Relaxed surfaces of TbNiSi2 (Cmcm)

Miller indices refer to the conventional cell with roughly a = 3.9 Å, b = 16.4 Å, c = 3.9 Å. A slab's termination, or an adsorbate's site, needn't be the most stable one. Unless it was free, the lattice is the bulk crystal's, which may come from another functional.

A (131) slab (10 Ni, 20 Si and 10 Tb atoms), relaxed in r2SCAN:
40
Lattice="5.6281 0 0 -1.3654 9.1939 0 0 0 26.8056" pbc="T T F"
Ni 2.172 0.163 8.022
Si 0.712 4.062 8.092
Tb 5.02 1.363 8.33
Si -0.793 7.788 8.418
Si 2.386 7.796 8.42
Si 2.202 2.331 8.59
Tb 3.607 5.05 8.577
Ni 0.801 6.166 8.94
Ni 3.604 8.271 10.345
Si 3.557 2.866 10.57
Tb 2.152 0.106 10.722
Si -0.581 6.568 10.8
Si 2.133 6.578 10.808
Tb 0.769 3.836 11.107
Si 4.953 1.077 11.288
Ni 3.565 4.921 11.53
Ni 0.749 6.872 12.652
Si 0.735 1.594 13.116
Tb 3.565 7.949 13.223
Si -0.729 5.238 13.399
Si 2.206 5.248 13.407
Tb 3.539 2.537 13.583
Si 0.742 8.892 13.689
Ni 0.728 3.613 14.154
Ni 3.539 5.564 15.275
Si 3.517 0.215 15.518
Tb 0.708 6.65 15.698
Si 2.058 3.918 16.005
Si 4.971 3.907 15.997
Tb 0.69 1.186 16.084
Si 3.548 7.62 16.235
Ni 3.501 2.215 16.461
Ni 0.676 4.32 17.865
Tb 3.497 5.436 18.228
Si -0.725 8.155 18.215
Si 2.269 2.698 18.388
Si 4.719 2.69 18.386
Tb 2.084 9.123 18.476
Si 0.764 6.424 18.714
Ni 0.67 1.129 18.783

A (001) slab (6 Ni, 12 Si and 6 Tb atoms), relaxed in r2SCAN:
24
Lattice="3.9992 0 0 -1.9996 8.1678 0 0 0 25.28" pbc="T T F"
Si 2 4.072 7.625
Tb 0 1.781 7.718
Ni 0 5.25 7.7
Si 0.001 7.588 7.661
Si -0.001 4.084 9.627
Tb 2 6.436 9.604
Si 1.999 0.648 9.656
Ni 1.999 2.909 9.672
Ni 0 5.257 11.609
Tb 0 1.768 11.654
Si 2 4.073 11.663
Si 0 7.512 11.654
Si 1.999 0.656 13.626
Si 0 4.095 13.617
Tb 2 6.399 13.626
Ni 2 2.911 13.671
Ni 0.001 5.259 15.608
Si 0 7.52 15.624
Tb 0 1.732 15.676
Si 2 4.084 15.653
Si 1.999 0.58 17.619
Ni 1.999 2.917 17.58
Tb 2 6.386 17.563
Si -0.001 4.096 17.655

A (110) slab (6 Ni, 12 Si and 6 Tb atoms), relaxed in r2SCAN:
24
Lattice="3.96 0 0 0 8.409 0 0 0 26.2056" pbc="T T F"
Tb 0.99 2.813 7.885
Si 2.97 4.94 8.183
Ni 0.99 5.982 8.548
Si 0.99 8.239 8.798
Si 2.97 1.087 9.343
Ni 2.97 3.277 9.922
Si 0.99 4.454 10.229
Tb 2.97 6.73 10.7
Tb 0.99 1.676 11.58
Si 2.97 3.958 12.135
Ni 0.99 5.115 12.411
Si 0.99 7.299 12.927
Si 2.97 0.159 13.279
Ni 2.97 2.343 13.794
Si 0.99 3.5 14.071
Tb 2.97 5.782 14.626
Tb 0.99 0.728 15.506
Si 2.97 3.004 15.977
Ni 0.99 4.181 16.284
Si 0.99 6.371 16.863
Si 2.97 7.628 17.408
Ni 2.97 1.476 17.658
Si 0.99 2.518 18.022
Tb 2.97 4.645 18.321

A (100) slab (12 Ni, 24 Si and 12 Tb atoms), relaxed in r2SCAN:
48
Lattice="3.96 0 0 0 16.3355 0 0 0 25.3781" pbc="T T F"
Si 0.99 4.104 7.635
Si 2.97 7.498 7.568
Si 0.99 8.837 7.568
Si 2.97 12.231 7.635
Ni 2.97 5.222 7.748
Ni 0.99 11.113 7.748
Tb 2.97 1.95 7.765
Tb 0.99 14.386 7.765
Si 0.99 0.652 9.592
Si 2.97 15.683 9.592
Ni 0.99 2.906 9.71
Si 2.97 4.096 9.714
Tb 0.99 6.439 9.661
Tb 2.97 9.896 9.661
Si 0.99 12.24 9.714
Ni 2.97 13.43 9.71
Tb 2.97 1.716 11.664
Si 0.99 4.077 11.712
Ni 2.97 5.27 11.678
Si 2.97 7.511 11.693
Si 0.99 8.825 11.693
Ni 0.99 11.065 11.678
Si 2.97 12.258 11.712
Tb 0.99 14.619 11.664
Si 0.99 0.657 13.685
Ni 0.99 2.897 13.7
Si 2.97 4.091 13.666
Tb 0.99 6.452 13.714
Tb 2.97 9.884 13.714
Si 0.99 12.245 13.666
Ni 2.97 13.438 13.7
Si 2.97 15.679 13.685
Tb 2.97 1.729 15.717
Si 0.99 4.072 15.664
Ni 2.97 5.262 15.668
Ni 0.99 11.074 15.668
Si 2.97 12.263 15.664
Tb 0.99 14.607 15.717
Si 2.97 7.515 15.786
Si 0.99 8.82 15.786
Ni 0.99 2.946 17.63
Tb 0.99 6.218 17.613
Tb 2.97 10.118 17.613
Ni 2.97 13.39 17.63
Si 2.97 4.064 17.743
Si 0.99 12.272 17.743
Si 0.99 0.67 17.811
Si 2.97 15.666 17.811

A (111) slab (16 Ni, 32 Si and 16 Tb atoms), relaxed in r2SCAN:
64
Lattice="8.409 0 0 -1.902 11.0944 0 0 0 26.4729" pbc="T T F"
Si 3.378 7.139 7.911
Si 2.954 9.584 7.91
Si 0.121 5.017 8.505
Si -0.816 10.644 8.554
Tb 0.662 7.921 8.738
Tb 1.745 2.429 8.766
Ni 2.301 5.407 8.853
Ni 1.38 10.859 8.873
Tb 6.707 0.354 9.423
Tb 5.76 5.935 9.435
Ni 4.318 8.543 9.413
Ni 5.093 2.992 9.468
Si 7.298 3.311 9.503
Si 6.45 8.945 9.67
Si 3.958 1.309 10.4
Si 3.465 4.224 10.405
Si 3.022 6.937 10.447
Si 2.567 9.665 10.453
Si 0.155 2.182 11.243
Si -0.767 7.722 11.321
Tb 0.751 5.12 11.462
Tb -0.177 10.669 11.502
Ni 2.35 2.555 11.608
Ni 1.419 8.087 11.649
Ni 5.092 0.148 12.031
Ni 4.147 5.723 12.041
Tb 5.746 3.124 12.208
Tb 4.833 8.678 12.268
Si 7.29 0.531 12.404
Si 6.34 6.076 12.415
Si 3.483 1.355 13.208
Si 3.008 4.096 13.207
Si 2.548 6.892 13.266
Si 2.073 9.632 13.265
Si -0.784 4.911 14.058
Si -1.734 10.456 14.069
Tb 0.723 2.31 14.205
Tb -0.19 7.864 14.265
Ni 1.409 5.265 14.432
Ni 0.464 10.839 14.442
Ni 4.137 2.9 14.823
Ni 3.205 8.432 14.865
Tb 5.733 0.319 14.971
Tb 4.805 5.867 15.011
Si 6.323 3.265 15.152
Si 5.401 8.805 15.23
Si 2.989 1.322 16.02
Si 2.534 4.05 16.026
Si 2.091 6.764 16.068
Si 1.598 9.679 16.073
Si 7.515 2.043 16.803
Tb -0.204 5.053 17.038
Si 6.667 7.677 16.97
Ni 0.463 7.995 17.004
Ni 1.238 2.444 17.06
Tb -1.151 10.634 17.05
Ni 4.176 0.129 17.6
Ni 3.255 5.581 17.62
Tb 4.894 3.067 17.735
Tb 3.811 8.558 17.707
Si 6.372 0.344 17.919
Si 5.435 5.971 17.968
Si 2.602 1.404 18.563
Si 2.178 3.849 18.562
